Relaxed structures from a DFT study of the bcc W(110) / 12.3 C atoms per nm² / bcc W(110) junction

They can include metastable forms and reference structures, such as a clean host or a free molecule. Learned potentials proposed many of the starting structures, and made any amorphous part.

The stack (C7W80), relaxed in r2SCAN under constraints:
87
Lattice="7.7624 0 0 2.5875 7.3185 0 0 0 34" pbc="T T F"
W 3.881 0 6.5
W 1.294 0.915 6.5
W 6.469 1.83 6.5
W 3.881 2.744 6.5
W 1.294 3.659 6.5
W 6.469 4.574 6.5
W 3.881 5.489 6.5
W 9.056 6.404 6.5
W 0 0 8.741
W 5.175 0.915 8.741
W 2.587 1.83 8.741
W 7.762 2.744 8.741
W 5.175 3.659 8.741
W 2.587 4.574 8.741
W 7.762 5.489 8.741
W 5.175 6.404 8.741
W 1.289 0.897 10.984
W 6.458 1.807 10.974
W 3.884 2.731 10.977
W 9.055 3.67 10.951
W 6.462 4.588 10.974
W 3.892 5.491 11.001
W 9.066 6.399 11.009
W 6.473 7.308 11.015
W 7.666 2.808 13.127
W 2.503 1.888 13.183
W 5.151 3.606 13.207
W 2.621 4.546 13.203
W 7.815 5.435 13.248
W 5.198 0.865 13.307
W 5.278 6.357 13.329
W 2.666 7.312 13.3
C 3.441 0.664 14.529
C 0.818 1.612 14.503
W 9.232 6.189 15.442
W 4.087 2.489 15.539
W 1.376 3.465 15.502
W 6.494 4.32 15.481
W 3.928 5.238 15.493
W 6.781 1.519 15.698
W 1.75 0.459 15.911
W 6.874 6.842 15.988
C 2.387 2.212 16.915
C 7.524 3.126 16.896
C 4.892 4.033 16.899
C 2.259 4.957 16.878
C 4.997 1.273 16.963
W 8.306 4.676 18.14
W 3.129 6.483 18.149
W 3.213 3.694 18.233
W 5.684 5.55 18.167
W 3.285 0.926 18.324
W 0.715 1.852 18.289
W 5.857 2.735 18.257
W 5.844 0.007 18.351
W 1.924 0.024 20.503
W 7.122 0.946 20.52
W 4.53 1.868 20.53
W 1.93 2.79 20.495
W 7.105 3.704 20.486
W 4.514 4.613 20.469
W 9.69 5.512 20.483
W 7.093 6.422 20.502
W 5.82 0.021 22.739
W 3.228 0.941 22.739
W 8.406 1.858 22.742
W 5.817 2.773 22.741
W 3.231 3.689 22.737
W 8.404 4.601 22.732
W 5.815 5.514 22.736
W 3.231 6.427 22.734
W 1.937 0.023 24.983
W 7.112 0.938 24.983
W 4.525 1.852 24.983
W 1.937 2.767 24.983
W 7.112 3.682 24.983
W 4.525 4.597 24.983
W 9.7 5.512 24.983
W 7.112 6.426 24.983
W 5.819 0.023 27.223
W 3.231 0.938 27.223
W 8.406 1.852 27.223
W 5.819 2.767 27.223
W 3.231 3.682 27.223
W 8.406 4.597 27.223
W 5.819 5.512 27.223
W 3.231 6.426 27.223

The stack (C7W80), relaxed in r2SCAN under constraints:
87
Lattice="7.7624 0 0 2.5875 7.3185 0 0 0 34" pbc="T T F"
W 3.881 0 6.5
W 1.294 0.915 6.5
W 6.469 1.83 6.5
W 3.881 2.744 6.5
W 1.294 3.659 6.5
W 6.469 4.574 6.5
W 3.881 5.489 6.5
W 9.056 6.404 6.5
W 0 0 8.741
W 5.175 0.915 8.741
W 2.587 1.83 8.741
W 7.762 2.744 8.741
W 5.175 3.659 8.741
W 2.587 4.574 8.741
W 7.762 5.489 8.741
W 5.175 6.404 8.741
W 1.295 0.91 10.984
W 6.472 1.826 10.986
W 3.883 2.744 10.989
W 1.295 3.657 10.988
W 6.469 4.572 10.989
W 3.883 5.487 10.99
W 9.061 6.401 10.985
W 6.47 7.317 10.989
W 5.186 0.899 13.221
W 2.589 1.814 13.226
W 7.773 2.728 13.221
W 5.185 3.645 13.224
W 2.599 4.563 13.231
W 7.777 5.482 13.227
W 5.181 6.389 13.231
W 2.602 7.298 13.242
W 3.861 2.688 15.433
W 6.527 4.574 15.433
W 1.313 0.849 15.498
W 6.466 1.832 15.486
W 1.308 3.615 15.492
W 3.962 5.374 15.549
W 9.108 6.361 15.498
W 6.504 7.291 15.492
C 4.818 1.455 16.845
C 7.37 3.259 16.845
C 7.414 0.49 16.856
C 2.231 2.313 16.855
C 2.283 5.039 16.866
C 7.423 5.985 16.856
C 4.835 6.844 16.866
W 5.753 0.131 18.213
W 3.149 1.008 18.219
W 8.307 1.937 18.213
W 5.691 2.924 18.162
W 8.345 4.683 18.219
W 3.187 6.467 18.225
W 3.126 3.724 18.278
W 5.792 5.61 18.278
W 1.879 0.081 20.49
W 7.051 1 20.469
W 4.472 1.91 20.48
W 1.877 2.816 20.484
W 7.054 3.736 20.479
W 4.468 4.653 20.486
W 9.643 5.571 20.49
W 7.064 6.484 20.484
W 5.771 0.07 22.726
W 3.183 0.982 22.721
W 8.355 1.898 22.726
W 5.77 2.812 22.72
W 3.184 3.727 22.722
W 8.358 4.641 22.722
W 5.77 5.555 22.722
W 3.182 6.473 22.724
W 1.891 0.065 24.969
W 7.066 0.98 24.969
W 4.478 1.895 24.969
W 1.891 2.81 24.969
W 7.066 3.725 24.969
W 4.478 4.639 24.969
W 9.653 5.554 24.969
W 7.066 6.469 24.969
W 5.772 0.065 27.209
W 3.184 0.98 27.209
W 8.359 1.895 27.209
W 5.772 2.81 27.209
W 3.184 3.725 27.209
W 8.359 4.639 27.209
W 5.772 5.554 27.209
W 3.184 6.469 27.209

The stack (C7W80), relaxed in r2SCAN under constraints:
87
Lattice="7.7624 0 0 2.5875 7.3185 0 0 0 34" pbc="T T F"
W 3.881 0 6.5
W 1.294 0.915 6.5
W 6.469 1.83 6.5
W 3.881 2.744 6.5
W 1.294 3.659 6.5
W 6.469 4.574 6.5
W 3.881 5.489 6.5
W 9.056 6.404 6.5
W 0 0 8.741
W 5.175 0.915 8.741
W 2.587 1.83 8.741
W 7.762 2.744 8.741
W 5.175 3.659 8.741
W 2.587 4.574 8.741
W 7.762 5.489 8.741
W 5.175 6.404 8.741
W 1.299 0.909 10.992
W 6.458 1.812 10.977
W 3.878 2.733 10.986
W 1.307 3.658 10.969
W 6.458 4.588 10.962
W 3.883 5.491 11.006
W 9.063 6.402 10.992
W 6.464 7.314 11.009
W 7.685 2.847 13.096
W 5.199 0.888 13.243
W 5.154 3.621 13.222
W 2.594 4.531 13.212
W 7.8 5.49 13.222
W 0.067 0.004 13.295
W 2.589 1.759 13.324
W 5.221 6.344 13.263
C 0.79 1.651 14.476
W 6.607 1.711 15.496
W 3.997 2.616 15.536
W 1.32 3.533 15.479
W 6.485 4.482 15.46
W 3.882 5.309 15.462
W 9.152 6.287 15.465
W 6.697 7.129 15.617
W 1.62 0.526 15.939
C 7.482 0.42 16.906
C 4.911 1.318 16.901
C 2.305 2.266 16.913
C 7.449 3.207 16.853
C 4.863 4.126 16.864
C 2.217 4.994 16.868
W 8.26 4.71 18.131
W 5.774 2.815 18.219
W 3.162 3.71 18.239
W 5.689 5.607 18.164
W 5.837 0.076 18.291
W 3.252 0.949 18.274
W 8.385 1.888 18.258
W 3.166 6.418 18.278
W 1.903 0.055 20.498
W 7.083 0.971 20.51
W 4.5 1.89 20.503
W 1.899 2.809 20.489
W 7.074 3.727 20.468
W 4.499 4.628 20.477
W 9.654 5.532 20.495
W 7.072 6.456 20.48
W 5.788 0.042 22.73
W 3.201 0.96 22.73
W 8.376 1.88 22.736
W 5.79 2.792 22.73
W 3.203 3.705 22.729
W 8.373 4.621 22.727
W 5.792 5.535 22.725
W 3.203 6.447 22.728
W 1.91 0.043 24.975
W 7.085 0.958 24.975
W 4.498 1.873 24.975
W 1.91 2.788 24.975
W 7.085 3.703 24.975
W 4.498 4.617 24.975
W 9.673 5.532 24.975
W 7.085 6.447 24.975
W 5.792 0.043 27.216
W 3.204 0.958 27.216
W 8.379 1.873 27.216
W 5.792 2.788 27.216
W 3.204 3.703 27.216
W 8.379 4.617 27.216
W 5.792 5.532 27.216
W 3.204 6.447 27.216

The stack (C7W79), relaxed in r2SCAN under constraints:
86
Lattice="7.7624 0 0 2.5875 7.3185 0 0 0 34" pbc="T T F"
W 3.881 0 6.5
W 1.294 0.915 6.5
W 6.469 1.83 6.5
W 3.881 2.744 6.5
W 1.294 3.659 6.5
W 6.469 4.574 6.5
W 3.881 5.489 6.5
W 9.056 6.404 6.5
W 0 0 8.741
W 5.175 0.915 8.741
W 2.587 1.83 8.741
W 7.762 2.744 8.741
W 5.175 3.659 8.741
W 2.587 4.574 8.741
W 7.762 5.489 8.741
W 5.175 6.404 8.741
W 3.884 0.006 10.989
W 1.294 0.915 10.98
W 6.465 1.833 10.996
W 3.883 2.749 10.981
W 9.052 3.656 10.989
W 6.462 4.573 10.987
W 3.882 5.488 10.989
W 9.053 6.401 10.984
W 0.004 0.013 13.2
W 5.172 0.934 13.235
W 2.602 1.854 13.217
W 7.746 2.748 13.233
W 2.581 4.574 13.22
W 7.739 5.478 13.203
W 5.178 6.415 13.221
W 5.169 3.666 13.263
W 9.053 6.405 15.328
W 1.334 0.984 15.372
W 3.851 2.783 15.514
W 8.975 3.741 15.538
W 6.398 4.537 15.478
W 3.813 5.602 15.542
W 6.518 7.275 15.511
W 6.53 1.754 15.636
C 3.012 1.337 16.811
C 8.255 2.035 16.938
C 5.528 3.072 16.888
C 2.885 4.18 16.862
C 5.451 5.898 16.863
C 5.707 0.057 16.969
W 1.776 0.03 18.013
W 9.702 5.71 17.974
W 4.695 1.546 18.135
W 2.137 2.733 18.175
W 7.208 3.368 18.17
W 4.573 4.427 18.183
W 7.06 6.051 18.16
C 7.721 0.048 19.054
W 0.75 1.532 20.34
W 8.596 7.079 20.334
W 3.363 0.643 20.353
W 5.936 2.511 20.388
W 3.372 3.377 20.431
W 8.558 4.329 20.352
W 5.974 5.229 20.436
W 3.436 6.038 20.482
W 7.254 0.657 22.617
W 4.669 1.55 22.625
W 2.076 2.476 22.633
W 7.267 3.395 22.621
W 2.072 5.222 22.633
W 7.265 6.146 22.632
W 4.674 7.06 22.636
W 4.678 4.297 22.667
W 3.377 0.649 24.875
W 0.79 1.564 24.875
W 5.965 2.478 24.875
W 3.377 3.393 24.875
W 8.552 4.308 24.875
W 5.965 5.223 24.875
W 3.377 6.138 24.875
W 8.552 7.052 24.875
W 7.258 0.649 27.116
W 4.671 1.564 27.116
W 2.083 2.478 27.116
W 7.258 3.393 27.116
W 4.671 4.308 27.116
W 2.083 5.223 27.116
W 7.258 6.138 27.116
W 4.671 7.052 27.116

The stack (C7W80), relaxed in r2SCAN under constraints:
87
Lattice="7.7624 0 0 2.5875 7.3185 0 0 0 34" pbc="T T F"
W 3.881 0 6.5
W 1.294 0.915 6.5
W 6.469 1.83 6.5
W 3.881 2.744 6.5
W 1.294 3.659 6.5
W 6.469 4.574 6.5
W 3.881 5.489 6.5
W 9.056 6.404 6.5
W 0 0 8.741
W 5.175 0.915 8.741
W 2.587 1.83 8.741
W 7.762 2.744 8.741
W 5.175 3.659 8.741
W 2.587 4.574 8.741
W 7.762 5.489 8.741
W 5.175 6.404 8.741
W 1.296 0.912 10.988
W 6.47 1.827 10.982
W 3.884 2.74 10.983
W 1.297 3.658 10.988
W 6.47 4.571 10.988
W 3.882 5.485 10.987
W 9.058 6.401 10.983
W 6.471 7.317 10.982
W 5.189 0.896 13.226
W 2.602 1.813 13.219
W 7.769 2.731 13.226
W 5.186 3.639 13.219
W 2.602 4.554 13.212
W 7.772 5.478 13.221
W 5.186 6.392 13.227
W 2.594 7.306 13.22
W 1.355 0.882 15.503
W 6.498 1.727 15.507
W 3.886 2.733 15.507
W 9.024 3.585 15.455
W 6.475 4.503 15.504
W 3.958 5.492 15.454
W 9.144 6.279 15.497
W 6.554 7.254 15.507
C 7.438 0.432 16.916
C 4.829 1.405 16.916
C 2.235 2.39 16.916
C 7.398 3.209 16.916
C 4.762 4.177 16.916
C 7.465 5.939 16.916
C 4.857 6.901 16.916
W 1.355 0.882 18.33
W 6.498 1.727 18.325
W 3.886 2.733 18.325
W 6.475 4.503 18.329
W 9.144 6.279 18.335
W 6.554 7.254 18.325
W 9.024 3.585 18.377
W 3.958 5.492 18.378
W 5.189 0.896 20.607
W 2.602 1.813 20.613
W 7.769 2.731 20.606
W 5.186 3.639 20.613
W 2.602 4.554 20.62
W 7.772 5.478 20.611
W 5.186 6.392 20.605
W 2.594 7.306 20.612
W 1.296 0.912 22.844
W 3.884 2.739 22.849
W 1.296 3.657 22.845
W 6.47 4.571 22.844
W 3.882 5.485 22.845
W 9.057 6.401 22.85
W 6.469 1.827 22.85
W 6.471 7.316 22.85
W 0 0 25.092
W 5.174 0.914 25.092
W 2.587 1.829 25.092
W 7.762 2.744 25.092
W 5.174 3.659 25.092
W 2.587 4.574 25.092
W 7.762 5.489 25.092
W 5.174 6.403 25.092
W 3.881 0 27.332
W 1.293 0.914 27.332
W 6.468 1.829 27.332
W 3.881 2.744 27.332
W 1.293 3.659 27.332
W 6.468 4.574 27.332
W 3.881 5.489 27.332
W 9.056 6.403 27.332

The stack (C7W79), relaxed in r2SCAN under constraints:
86
Lattice="7.7624 0 0 2.5875 7.3185 0 0 0 34" pbc="T T F"
W 3.881 0 6.5
W 1.294 0.915 6.5
W 6.469 1.83 6.5
W 3.881 2.744 6.5
W 1.294 3.659 6.5
W 6.469 4.574 6.5
W 3.881 5.489 6.5
W 9.056 6.404 6.5
W 0 0 8.741
W 5.175 0.915 8.741
W 2.587 1.83 8.741
W 7.762 2.744 8.741
W 5.175 3.659 8.741
W 2.587 4.574 8.741
W 7.762 5.489 8.741
W 5.175 6.404 8.741
W 3.875 -0.001 10.952
W 1.278 0.924 11.021
W 6.477 1.822 10.991
W 3.868 2.746 10.99
W 1.307 3.661 10.976
W 6.453 4.564 10.961
W 3.872 5.503 10.995
W 9.078 6.422 10.984
W 5.232 3.56 13.143
W 7.784 5.432 13.057
W 5.079 0.874 13.249
W 2.61 1.824 13.175
W 7.822 2.812 13.309
W 5.12 6.406 13.275
W 7.723 0.115 13.353
W 2.585 4.668 13.352
C 4.376 4.816 14.539
C 6.853 6.56 14.476
C 1.78 3.237 14.583
W 6.182 1.879 15.468
W 6.349 4.696 15.527
W 8.652 6.323 15.533
C 7.537 0.376 15.675
W 1.199 1.803 15.839
W 3.59 3.269 15.767
W 3.583 0.524 15.899
W 3.707 6.205 15.886
C 5.525 3.219 16.846
C 8.142 4.8 16.754
C 5.54 6.051 16.899
W 7.295 0.611 18.003
W 7.362 3.347 17.986
W 2.069 5.195 18.002
W 4.783 1.681 18.103
W 7.239 6.238 18.149
W 2.218 2.552 18.16
W 4.691 4.526 18.182
W 4.674 7.287 18.3
W 8.593 4.397 20.344
W 8.61 7.141 20.342
W 3.442 0.753 20.426
W 0.808 1.671 20.38
W 6.021 2.572 20.363
W 3.433 3.494 20.38
W 6.025 5.315 20.383
W 3.393 6.232 20.388
W 7.297 0.746 22.607
W 4.721 1.662 22.617
W 2.121 2.578 22.614
W 7.301 3.492 22.611
W 4.711 4.406 22.617
W 2.122 5.32 22.609
W 7.308 6.232 22.618
W 4.71 7.151 22.614
W 3.419 0.748 24.858
W 0.832 1.663 24.858
W 6.007 2.578 24.858
W 3.419 3.492 24.858
W 8.594 4.407 24.858
W 6.007 5.322 24.858
W 3.419 6.237 24.858
W 8.594 7.152 24.858
W 7.301 0.748 27.099
W 4.713 1.663 27.099
W 2.126 2.578 27.099
W 7.301 3.492 27.099
W 4.713 4.407 27.099
W 2.126 5.322 27.099
W 7.301 6.237 27.099
W 4.713 7.152 27.099

The stack (C7W79), relaxed in r2SCAN under constraints:
86
Lattice="7.7624 0 0 2.5875 7.3185 0 0 0 34" pbc="T T F"
W 3.881 0 6.5
W 1.294 0.915 6.5
W 6.469 1.83 6.5
W 3.881 2.744 6.5
W 1.294 3.659 6.5
W 6.469 4.574 6.5
W 3.881 5.489 6.5
W 9.056 6.404 6.5
W 0 0 8.741
W 5.175 0.915 8.741
W 2.587 1.83 8.741
W 7.762 2.744 8.741
W 5.175 3.659 8.741
W 2.587 4.574 8.741
W 7.762 5.489 8.741
W 5.175 6.404 8.741
W 3.884 0.006 10.989
W 1.299 0.921 10.982
W 6.466 1.839 10.989
W 3.881 2.749 10.985
W 1.294 3.659 10.987
W 6.467 4.577 10.985
W 3.886 5.488 10.99
W 9.061 6.405 10.987
W 0.014 0.021 13.194
W 5.177 0.934 13.213
W 2.579 1.839 13.248
W 7.742 2.747 13.238
W 2.584 4.568 13.223
W 7.747 5.473 13.205
W 5.168 6.414 13.215
W 5.158 3.671 13.257
W 9.109 6.397 15.329
W 6.605 7.285 15.432
W 1.424 0.907 15.481
W 6.518 1.778 15.536
W 3.862 2.786 15.531
W 8.92 3.721 15.543
W 6.322 4.633 15.503
W 3.799 5.578 15.522
C 3.096 1.201 16.832
C 5.5 3.134 16.81
C 2.782 4.086 16.839
C 5.743 0.098 16.928
C 8.147 2.193 16.854
W 9.39 5.402 17.967
W 5.815 6.525 17.986
W 4.781 1.577 18.122
W 7.117 3.627 18.06
W 4.35 4.294 18.133
W 7.43 0.678 18.151
W 2.016 2.401 18.191
C 7.496 5.555 18.937
C 1.652 0.378 18.981
W 3.389 6.196 20.245
W 8.47 7.049 20.323
W 3.284 0.707 20.39
W 5.906 2.486 20.383
W 3.323 3.422 20.415
W 8.541 4.319 20.447
W 5.95 5.206 20.425
W 0.696 1.659 20.488
W 7.189 0.665 22.621
W 4.618 1.595 22.636
W 4.605 4.339 22.636
W 2.035 5.266 22.617
W 7.201 6.176 22.627
W 4.606 7.076 22.624
W 2.029 2.507 22.665
W 7.198 3.431 22.655
W 3.318 0.682 24.878
W 0.731 1.597 24.878
W 5.905 2.512 24.878
W 3.318 3.426 24.878
W 8.493 4.341 24.878
W 5.905 5.256 24.878
W 3.318 6.171 24.878
W 8.493 7.086 24.878
W 7.199 0.682 27.119
W 4.612 1.597 27.119
W 2.024 2.512 27.119
W 7.199 3.426 27.119
W 4.612 4.341 27.119
W 2.024 5.256 27.119
W 7.199 6.171 27.119
W 4.612 7.086 27.119

The stack (C7W80), relaxed in r2SCAN under constraints:
87
Lattice="7.7624 0 0 2.5875 7.3185 0 0 0 34" pbc="T T F"
W 3.881 0 6.5
W 1.294 0.915 6.5
W 6.469 1.83 6.5
W 3.881 2.744 6.5
W 1.294 3.659 6.5
W 6.469 4.574 6.5
W 3.881 5.489 6.5
W 9.056 6.404 6.5
W 0 0 8.741
W 5.175 0.915 8.741
W 2.587 1.83 8.741
W 7.762 2.744 8.741
W 5.175 3.659 8.741
W 2.587 4.574 8.741
W 7.762 5.489 8.741
W 5.175 6.404 8.741
W 1.281 0.912 10.966
W 6.473 1.846 10.988
W 3.895 2.763 10.975
W 9.048 3.664 10.991
W 6.472 4.579 11.01
W 3.873 5.491 10.99
W 9.053 6.404 11.007
W 6.483 7.304 10.962
W 2.658 1.711 13.078
W 7.756 0.046 13.217
W 5.207 0.964 13.225
W 5.148 6.393 13.235
W 7.755 2.818 13.321
W 5.155 3.692 13.253
W 2.522 4.565 13.273
W 7.719 5.543 13.276
C 1.806 2.896 14.467
W 3.925 0.113 15.446
W 3.734 2.827 15.446
W 3.781 5.537 15.448
W 1.272 1.008 15.487
W 9.085 6.582 15.459
W 6.361 2.082 15.603
W 6.244 4.842 15.702
W 8.706 4.015 15.916
C 5.626 0.567 16.809
C 2.792 4.031 16.841
C 2.905 1.273 16.851
C 8.052 2.276 16.912
C 3.027 6.857 16.869
W 4.45 4.077 18.05
W 7.617 6.332 18.048
W 4.793 6.968 18.028
W 7.274 0.851 18.243
W 1.966 2.559 18.241
C 5.984 5.277 18.211
W 4.547 1.583 18.258
W 7.207 3.595 18.328
W 2.189 5.405 18.269
W 5.933 5.346 20.414
W 3.337 0.753 20.487
W 0.766 1.677 20.496
W 5.913 2.583 20.485
W 3.351 3.516 20.492
W 8.552 4.444 20.484
W 3.374 6.273 20.499
W 8.526 7.171 20.486
W 7.23 0.781 22.727
W 4.641 1.692 22.726
W 2.053 2.606 22.725
W 7.227 3.525 22.708
W 4.644 4.435 22.718
W 2.057 5.356 22.731
W 7.232 6.264 22.713
W 4.649 7.175 22.721
W 3.348 0.778 24.965
W 0.761 1.693 24.965
W 5.936 2.608 24.965
W 3.348 3.522 24.965
W 8.523 4.437 24.965
W 5.936 5.352 24.965
W 3.348 6.267 24.965
W 8.523 7.182 24.965
W 7.23 0.778 27.206
W 4.642 1.693 27.206
W 2.055 2.608 27.206
W 7.23 3.522 27.206
W 4.642 4.437 27.206
W 2.055 5.352 27.206
W 7.23 6.267 27.206
W 4.642 7.182 27.206

The stack (C7W80), relaxed in r2SCAN under constraints:
87
Lattice="7.7624 0 0 2.5875 7.3185 0 0 0 34" pbc="T T F"
W 3.881 0 6.5
W 1.294 0.915 6.5
W 6.469 1.83 6.5
W 3.881 2.744 6.5
W 1.294 3.659 6.5
W 6.469 4.574 6.5
W 3.881 5.489 6.5
W 9.056 6.404 6.5
W 0 0 8.741
W 5.175 0.915 8.741
W 2.587 1.83 8.741
W 7.762 2.744 8.741
W 5.175 3.659 8.741
W 2.587 4.574 8.741
W 7.762 5.489 8.741
W 5.175 6.404 8.741
W 1.294 0.911 10.983
W 6.471 1.826 10.987
W 3.881 2.745 10.989
W 9.055 3.659 10.991
W 6.469 4.57 10.99
W 3.885 5.485 10.986
W 9.058 6.401 10.989
W 6.467 7.314 10.982
W 5.174 0.902 13.212
W 2.586 1.816 13.219
W 7.771 2.729 13.225
W 5.186 3.649 13.231
W 2.602 4.575 13.225
W 7.767 5.48 13.235
W 5.18 6.381 13.228
W 2.603 7.3 13.236
W 6.406 1.82 15.427
W 3.83 2.716 15.45
W 1.342 3.687 15.437
W 1.269 0.926 15.508
W 6.568 4.487 15.52
W 4.004 5.412 15.546
W 9.101 6.404 15.505
W 6.465 7.264 15.462
C 4.698 1.365 16.763
C 2.357 5.13 16.821
C 7.406 5.991 16.818
C 7.391 0.602 16.863
C 2.116 2.374 16.868
C 4.822 6.876 16.868
W 5.339 2.866 18.019
W 8.145 2.162 18.09
W 5.734 0.245 18.232
W 3.049 1.038 18.197
W 8.545 4.969 18.227
W 3.2 6.589 18.22
W 3.052 3.793 18.279
W 5.819 5.603 18.25
C 6.978 3.819 18.457
W 1.834 0.163 20.48
W 7.017 1.068 20.503
W 4.427 1.985 20.485
W 1.834 2.888 20.514
W 7.005 3.809 20.507
W 4.406 4.731 20.509
W 9.613 5.662 20.538
W 7.026 6.584 20.505
W 5.726 0.155 22.748
W 3.136 1.066 22.738
W 8.312 1.986 22.743
W 5.716 2.888 22.75
W 3.142 3.813 22.741
W 5.727 5.642 22.734
W 8.32 4.733 22.756
W 3.147 6.565 22.754
W 1.844 0.152 24.989
W 7.019 1.067 24.989
W 4.432 1.981 24.989
W 1.844 2.896 24.989
W 7.019 3.811 24.989
W 4.432 4.726 24.989
W 9.607 5.641 24.989
W 7.019 6.555 24.989
W 5.725 0.152 27.229
W 3.138 1.067 27.229
W 8.313 1.981 27.229
W 5.725 2.896 27.229
W 3.138 3.811 27.229
W 8.313 4.726 27.229
W 5.725 5.641 27.229
W 3.138 6.555 27.229

The stack (C7W80), relaxed in r2SCAN under constraints:
87
Lattice="7.7624 0 0 2.5875 7.3185 0 0 0 34" pbc="T T F"
W 3.881 0 6.5
W 1.294 0.915 6.5
W 6.469 1.83 6.5
W 3.881 2.744 6.5
W 1.294 3.659 6.5
W 6.469 4.574 6.5
W 3.881 5.489 6.5
W 9.056 6.404 6.5
W 0 0 8.741
W 5.175 0.915 8.741
W 2.587 1.83 8.741
W 7.762 2.744 8.741
W 5.175 3.659 8.741
W 2.587 4.574 8.741
W 7.762 5.489 8.741
W 5.175 6.404 8.741
W 1.29 0.914 10.98
W 6.47 1.831 10.989
W 3.88 2.746 10.992
W 9.055 3.665 10.987
W 6.471 4.577 10.98
W 3.877 5.492 10.988
W 9.053 6.408 10.98
W 6.466 7.317 10.99
W 7.751 0.009 13.238
W 5.174 0.915 13.217
W 2.575 1.84 13.217
W 7.761 2.755 13.22
W 5.168 3.673 13.216
W 2.57 4.599 13.214
W 7.757 5.502 13.238
W 5.166 6.408 13.22
W 3.868 2.766 15.357
W 3.741 0.052 15.493
W 1.204 0.886 15.475
W 6.466 1.978 15.493
W 1.325 3.655 15.53
W 6.528 4.649 15.477
W 3.876 5.461 15.528
W 9.002 6.481 15.508
C 5.526 0.422 16.938
C 4.68 1.603 16.938
C 8.174 2.219 16.938
C 3.026 3.956 16.938
C 8.157 4.995 16.938
C 5.531 5.839 16.938
C 2.921 6.78 16.938
W 1.325 3.655 18.346
W 3.876 5.461 18.348
W 3.741 0.052 18.383
W 1.204 0.886 18.401
W 6.466 1.978 18.383
W 6.528 4.649 18.4
W 9.002 6.481 18.368
W 3.868 2.766 18.519
W 7.751 0.009 20.638
W 7.757 5.502 20.638
W 5.174 0.915 20.659
W 2.575 1.84 20.659
W 7.761 2.755 20.656
W 5.168 3.673 20.66
W 2.57 4.599 20.662
W 5.165 6.408 20.657
W 1.29 0.914 22.896
W 6.47 1.831 22.887
W 3.879 2.746 22.884
W 9.055 3.665 22.889
W 6.47 4.577 22.896
W 3.876 5.492 22.888
W 9.052 6.408 22.896
W 6.466 7.317 22.886
W 0 0 25.135
W 5.174 0.915 25.135
W 2.587 1.83 25.135
W 7.762 2.744 25.135
W 5.174 3.659 25.135
W 2.587 4.574 25.135
W 7.762 5.489 25.135
W 5.174 6.404 25.135
W 3.881 0 27.376
W 1.293 0.915 27.376
W 6.468 1.83 27.376
W 3.881 2.744 27.376
W 1.293 3.659 27.376
W 6.468 4.574 27.376
W 3.881 5.489 27.376
W 9.056 6.404 27.376

The stack (C7W80), relaxed in r2SCAN under constraints:
87
Lattice="7.7624 0 0 2.5875 7.3185 0 0 0 34" pbc="T T F"
W 3.881 0 6.5
W 1.294 0.915 6.5
W 6.469 1.83 6.5
W 3.881 2.744 6.5
W 1.294 3.659 6.5
W 6.469 4.574 6.5
W 3.881 5.489 6.5
W 9.056 6.404 6.5
W 0 0 8.741
W 5.175 0.915 8.741
W 2.587 1.83 8.741
W 7.762 2.744 8.741
W 5.175 3.659 8.741
W 2.587 4.574 8.741
W 7.762 5.489 8.741
W 5.175 6.404 8.741
W 9.047 3.666 10.948
W 1.3 0.903 10.983
W 6.458 1.819 10.998
W 3.898 2.743 10.985
W 6.468 4.565 11.008
W 3.904 5.492 10.973
W 9.043 6.417 10.978
W 6.477 7.309 11.018
W 2.558 4.698 13.113
W 2.556 1.917 13.157
W 7.765 2.704 13.193
W 7.793 5.43 13.246
W 2.637 7.314 13.232
W 5.146 3.59 13.29
W 5.204 6.377 13.313
W 5.189 0.797 13.354
C 3.386 0.655 14.53
C 3.383 3.451 14.495
W 1.451 3.484 15.379
W 6.586 4.375 15.431
W 6.67 1.697 15.495
W 1.455 0.644 15.569
W 9.332 6.218 15.62
W 4.11 5.107 15.744
W 4.125 2.216 15.931
W 6.798 6.825 15.974
C 7.449 3.145 16.804
C 7.477 0.427 16.923
C 2.242 2.228 16.9
C 4.919 6.738 16.985
W 8.432 4.679 17.781
W 5.716 2.975 18.105
W 5.783 0.185 18.206
W 3.114 3.77 18.197
W 3.242 6.463 18.24
W 3.161 0.99 18.31
W 8.316 1.937 18.255
W 5.86 5.576 18.373
C 7.774 5.682 19.328
W 1.785 0.197 20.544
W 6.996 1.149 20.503
W 4.437 2.089 20.501
W 1.848 2.941 20.496
W 7.049 3.875 20.473
W 4.424 4.779 20.528
W 9.563 5.692 20.451
W 6.905 6.783 20.721
W 5.72 0.249 22.798
W 3.101 1.179 22.802
W 8.291 2.069 22.756
W 5.711 2.983 22.764
W 3.11 3.896 22.755
W 8.292 4.81 22.765
W 5.685 5.708 22.798
W 3.109 6.635 22.772
W 1.819 0.24 25.021
W 6.994 1.155 25.021
W 4.407 2.07 25.021
W 1.819 2.985 25.021
W 6.994 3.9 25.021
W 4.407 4.815 25.021
W 9.582 5.729 25.021
W 6.994 6.644 25.021
W 5.701 0.24 27.262
W 3.113 1.155 27.262
W 8.288 2.07 27.262
W 5.701 2.985 27.262
W 3.113 3.9 27.262
W 8.288 4.815 27.262
W 5.701 5.729 27.262
W 3.113 6.644 27.262
